Relaxed structures: In0.0625Ga0.9375As/Al0.0625Ga0.9375As0.9375Sb0.0625 on GaAs(001)

Each layer is strained to the substrate's lattice, and an alloy is one quasirandom cell.

A superlattice of the two layers (Al2As46Ga44In2Sb2), relaxed in r2SCAN:
96
Lattice="7.9917 0 0 0 7.9917 0 0 0 34.2306" pbc="T T T"
Ga 3.996 4 0.709
Ga 3.996 7.989 0.711
Ga 0 4.077 0.788
In 0 7.893 0.797
As 2.018 4.021 2.171
As 5.974 4.021 2.171
As 2.112 7.98 2.254
As 5.88 7.98 2.254
Ga 2.013 2.021 3.599
Ga 5.979 2.021 3.599
Ga 2.04 5.982 3.637
Ga 5.951 5.982 3.637
As 0 2.001 5.001
As 3.996 2.015 5.029
As 0 5.996 5.004
As 3.996 5.983 5.077
Ga 0 0.002 6.427
Ga 3.996 0.013 6.447
Ga 0 3.998 6.425
Ga 3.996 3.987 6.447
As 2.006 3.994 7.835
As 5.985 3.994 7.835
As 1.994 0.005 7.855
As 5.997 0.005 7.855
Ga 2.011 2.013 9.256
Ga 5.981 2.013 9.256
Ga 2.013 5.982 9.252
Ga 5.979 5.982 9.252
As 0 2.086 10.618
As 0 5.909 10.619
As 3.996 1.996 10.699
As 3.996 5.998 10.699
In 0 0.004 12.129
Ga 3.996 0.002 12.132
Ga 0 3.994 12.111
Ga 3.996 3.997 12.117
As 1.996 3.993 13.536
As 5.995 3.993 13.536
As 2.088 0.006 13.634
As 5.903 0.006 13.634
Ga 2.017 2.024 14.999
Ga 5.974 2.024 14.999
Ga 2.006 5.971 14.979
Ga 5.986 5.971 14.979
As 0 2.001 16.396
As 3.996 2.023 16.433
As 0 5.993 16.39
As 3.996 5.97 16.382
Al 0 0 17.81
Ga 0 3.997 17.815
Ga 3.996 4.024 17.825
Ga 3.996 7.965 17.784
As 2.007 4.017 19.227
As 5.985 4.017 19.227
As 2.013 7.97 19.209
As 5.979 7.97 19.209
Ga 2.087 1.994 20.585
Ga 5.904 1.994 20.585
Ga 2 5.997 20.673
Ga 5.992 5.997 20.673
Sb 0 1.995 22.083
As 3.996 1.997 22.086
As 0 5.996 22.096
As 3.996 5.993 22.091
Ga 3.996 3.998 23.511
Ga 3.996 7.988 23.511
Ga 0 4.079 23.587
Ga 0 7.907 23.587
As 2.014 4.01 24.96
As 5.978 4.01 24.96
As 2.011 7.976 24.957
As 5.981 7.976 24.957
Ga 1.995 1.995 26.359
Ga 5.997 1.995 26.359
Ga 2.008 5.994 26.379
Ga 5.984 5.994 26.379
As 0 1.992 27.788
As 3.996 1.986 27.769
As 0 5.995 27.79
As 3.996 6.003 27.77
Ga 3.996 4.007 29.143
Ga 0 3.993 29.206
Al 0 7.99 29.214
Ga 3.996 7.976 29.189
As 2.037 4.007 30.58
As 5.954 4.007 30.58
As 2.015 7.971 30.616
As 5.977 7.971 30.616
Ga 2.107 2.008 31.972
Ga 5.884 2.008 31.972
Ga 2.024 5.971 32.048
Ga 5.968 5.971 32.048
Sb 0 2.074 33.428
As 0 5.897 33.416
As 3.996 1.998 33.507
As 3.996 5.992 33.509
